Relaxed point defects in La5Si4 (P6/mmm)

Each is one defect in a periodic cell, named by the atoms that it adds and removes. Nearby atoms may have rearranged, and its site needn't be the most stable one. Unless it was free, the lattice is the bulk crystal's, which may come from another functional.

One interstitial N atom (La30NSi24, net moment 4.8 μB), relaxed in r2SCAN with the lattice free:
55
Lattice="5.6161 9.6579 0 5.5559 -9.6232 0 0 0 -13.6532" pbc="T T T"
Si 4.37 -7.564 -11.352
Si 6.77 -7.528 -11.406
Si 1.19 -2.057 -11.352
Si 2.422 0.003 -11.406
La 5.588 0.018 -11.377
Si 8.754 0.034 -11.406
La 2.81 4.83 -11.377
Si 4.406 7.565 -11.406
La 2.78 -4.811 -11.313
Si 5.601 -3.182 -11.35
Si 5.575 3.218 -11.35
La 5.591 -5.656 -9.08
La 3.454 -1.954 -9.08
La 7.723 -1.957 -9.111
La 0.002 0.001 -9.121
La 3.453 1.993 -9.111
La 7.722 1.99 -9.08
La 5.585 5.692 -9.08
Si 4.364 -7.555 -6.832
La 2.78 -4.811 -6.832
Si 5.582 -3.193 -6.832
Si 1.196 -2.067 -6.832
Si 2.402 0.008 -6.832
La 5.588 0.018 -6.832
Si 8.774 0.029 -6.832
Si 1.208 2.076 -6.832
Si 5.594 3.229 -6.832
La 2.81 4.83 -6.832
Si 4.412 7.583 -6.832
La 5.591 -5.656 -4.584
La 3.454 -1.954 -4.584
La 7.723 -1.957 -4.553
La 3.453 1.993 -4.553
La 7.722 1.99 -4.584
La 5.585 5.692 -4.584
La 0.002 0.001 -4.543
La 2.78 -4.811 -2.35
Si 4.37 -7.564 -2.311
Si 6.77 -7.528 -2.258
Si 5.601 -3.182 -2.314
Si 1.19 -2.057 -2.311
Si 2.422 0.003 -2.258
La 5.588 0.018 -2.287
Si 8.754 0.034 -2.258
Si 5.575 3.218 -2.314
La 2.81 4.83 -2.287
Si 4.406 7.565 -2.258
La 5.417 -5.608 -0.005
N 2.78 -4.811 -0.005
La 3.408 -2.128 -0.005
La 7.699 -1.97 -0.005
La 0.002 0.001 -0.005
La 3.477 2.007 -0.005
La 7.768 2.165 -0.005
La 5.759 5.645 -0.005
